Relaxed crystal structures

K2LiVS4 (Fddd), relaxed in r2SCAN+rVV10:
{"group": "Fddd", "origin": 2, "cell": {"a": 5.757, "b": 12.623, "c": 22.054}, "sites": [["K", "16g", 0.125, 0.125, 0.4451], ["Li", "8a", 0.125, 0.125, 0.125], ["V", "8b", 0.125, 0.125, 0.625], ["S", "32h", 0.0917, 0.2764, 0.9307]]}

Cs2CuVS4 (Imm2), relaxed in r2SCAN+rVV10:
{"group": "Imm2", "cell": {"a": 7.1, "b": 11.777, "c": 5.392}, "sites": [["Cs", "4d", 0, 0.3307, 0], ["V", "2a", 0, 0, 0.2611], ["Cu", "2a", 0, 0, 0.762], ["S", "4c", 0.2485, 0, 0.031], ["S", "4d", 0, 0.15, 0.496]]}

CsCu2VS4 (Pma2), relaxed in r2SCAN+rVV10:
{"group": "Pma2", "cell": {"a": 14.429, "b": 5.367, "c": 5.368}, "sites": [["Cs", "2c", 0.25, 0.7318, 0.266], ["V", "2a", 0, 0, -0.0024], ["Cu", "2a", 0, 0, 0.4981], ["Cu", "2b", 0, 0.5, -0.0022], ["S", "4d", 0.0879, 0.2332, 0.2324], ["S", "4d", 0.0876, 0.7653, 0.7646]]}

Rb2CuVS4 (C2), relaxed in r2SCAN+rVV10:
{"group": "C2", "cell": {"a": 7.104, "b": 22.587, "c": 5.457, "beta": 112.54}, "sites": [["Rb", "2b", 0.5, 0.924, 0.5], ["Rb", "2a", 0.5, 0.0749, 0], ["Rb", "2b", 0.5, 0.1923, 0.5], ["Rb", "2a", 0.5, 0.3224, 0], ["V", "2a", 0, 0.0094, 0], ["V", "2a", 0, 0.2508, 0], ["Cu", "2b", 0, 0.0099, 0.5], ["Cu", "2a", 0, 0.1304, 0], ["S", "4c", 0.192, 0.0654, 0.3295], ["S", "4c", 0.1882, 0.9548, 0.8616], ["S", "4c", 0.1856, 0.305, 0.3199], ["S", "4c", 0.192, 0.1937, 0.8675]]}

K2NbVS4 (Pmma), relaxed in r2SCAN+rVV10:
{"group": "Pmma", "cell": {"a": 15.339, "b": 3.437, "c": 5.949}, "sites": [["K", "2a", 0, 0, 0], ["K", "2d", 0, 0.5, 0.5], ["Nb", "2e", 0.25, 0, 0.0039], ["V", "2f", 0.25, 0.5, 0.4961], ["S", "4i", 0.1533, 0, 0.341], ["S", "4j", 0.1524, 0.5, 0.8289]]}

CsK2VS4 (P-4), relaxed in r2SCAN+rVV10:
{"group": "P-4", "cell": {"a": 7.904, "c": 7.744}, "sites": [["Cs", "2g", 0, 0.5, 0.0918], ["K", "2g", 0, 0.5, 0.5848], ["K", "1b", 0, 0, 0.5], ["K", "1c", 0.5, 0.5, 0], ["V", "1a", 0, 0, 0], ["V", "1d", 0.5, 0.5, 0.5], ["S", "4h", 0.183, 0.1234, 0.1634], ["S", "4h", 0.6457, 0.6723, 0.6569]]}

TlCu2VS4 (Ama2), relaxed in r2SCAN+rVV10:
{"group": "Ama2", "cell": {"a": 7.194, "b": 17.736, "c": 5.338}, "sites": [["Tl", "4b", 0.25, 0.8157, 0.25], ["Cu", "4a", 0, 0, 0.0011], ["Cu", "4b", 0.25, 0.1094, 0.5213], ["V", "4b", 0.25, 0.111, 0.0209], ["S", "4b", 0.25, 0.0084, 0.2593], ["S", "4b", 0.25, 0.2097, 0.2562], ["S", "8c", 0.0019, 0.11, 0.7852]]}
